Relaxed structures: Fm-3m Cu(110) on P63/mmc NiAs(10-10)

2 cells of Cu(110) on 1 of NiAs(10-10), with [001] along [1-210]; the film is strained by +0.7% and −1.0% in the plane and +0.2% along its normal. The learned potential PET-MAD placed the film on the substrate, for up to three pairs of terminations. DFT then relaxed up to 6 Å on each side of the interface, with the rest of the substrate held and the rest of the film rigid, and the same atoms of each slab alone.

The interface (8 As, 20 Cu and 8 Ni atoms), relaxed in r2SCAN+rVV10:
36
Lattice="3.5935 0 0 0 4.9992 0 0 0 38.4" pbc="T T F"
As 3.593 1.246 7.377
Ni 1.794 0.036 8.432
Ni 1.798 2.457 8.429
As 3.592 3.748 9.226
As 1.797 1.25 10.421
Ni 0.001 2.506 11.388
Ni 3.592 4.992 11.388
As 1.797 3.749 12.415
As 0 1.25 13.452
Ni 1.797 2.505 14.445
Ni 1.797 0.005 14.508
As 0 3.706 15.488
As 1.798 1.33 16.573
Ni 0.001 0.023 17.403
Ni 0.001 2.521 17.598
As 1.798 3.914 18.607
Cu 0.003 0.646 19.819
Cu 0.002 3.049 20.03
Cu 1.799 4.368 21.145
Cu 1.799 1.84 21.175
Cu 0.003 0.604 22.372
Cu 0.003 3.103 22.454
Cu 1.799 1.851 23.68
Cu 1.799 4.36 23.668
Cu 0.003 0.605 24.911
Cu 0.003 3.105 24.932
Cu 1.799 1.856 26.186
Cu 1.799 4.356 26.186
Cu 0.003 0.606 27.424
Cu 0.003 3.106 27.424
Cu 1.799 1.857 28.658
Cu 1.799 4.357 28.658
Cu 0.001 0.604 29.956
Cu 0.001 3.104 29.956
Cu 1.797 1.852 31.089
Cu 1.797 4.352 31.089

The slab of P63/mmc NiAs(10-10) alone (8 As and 8 Ni atoms), relaxed in r2SCAN+rVV10:
16
Lattice="3.5935 0 0 0 4.9992 0 0 0 25.6" pbc="T T F"
As 3.593 1.246 7.243
Ni 1.794 0.036 8.298
Ni 1.798 2.457 8.295
As 3.592 3.748 9.092
As 1.797 1.25 10.286
Ni 0.001 2.506 11.253
Ni 3.592 4.992 11.253
As 1.797 3.749 12.281
As 0 1.25 13.318
Ni 1.796 0.007 14.332
Ni 1.796 2.493 14.333
As 3.593 3.75 15.307
As 1.793 1.251 16.515
Ni 3.59 2.537 17.311
Ni 3.59 4.964 17.311
As 1.793 3.751 18.357

The strained slab of Fm-3m Cu(110) alone (20 Cu atoms), relaxed in r2SCAN+rVV10:
20
Lattice="3.5935 0 0 0 4.9992 0 0 0 25.6" pbc="T T F"
Cu 0.004 0.6 7.21
Cu 0.004 3.099 7.21
Cu 1.801 1.85 8.334
Cu 1.801 4.349 8.334
Cu 0.004 0.6 9.651
Cu 0.004 3.1 9.651
Cu 1.801 1.85 10.895
Cu 1.801 4.35 10.895
Cu 0.004 0.6 12.157
Cu 0.004 3.1 12.157
Cu 1.801 1.85 13.423
Cu 1.801 4.35 13.423
Cu 0.004 0.601 14.66
Cu 0.004 3.1 14.66
Cu 1.801 1.851 15.895
Cu 1.801 4.351 15.895
Cu 0.003 0.598 17.193
Cu 0.003 3.098 17.193
Cu 1.799 1.846 18.325
Cu 1.799 4.346 18.325
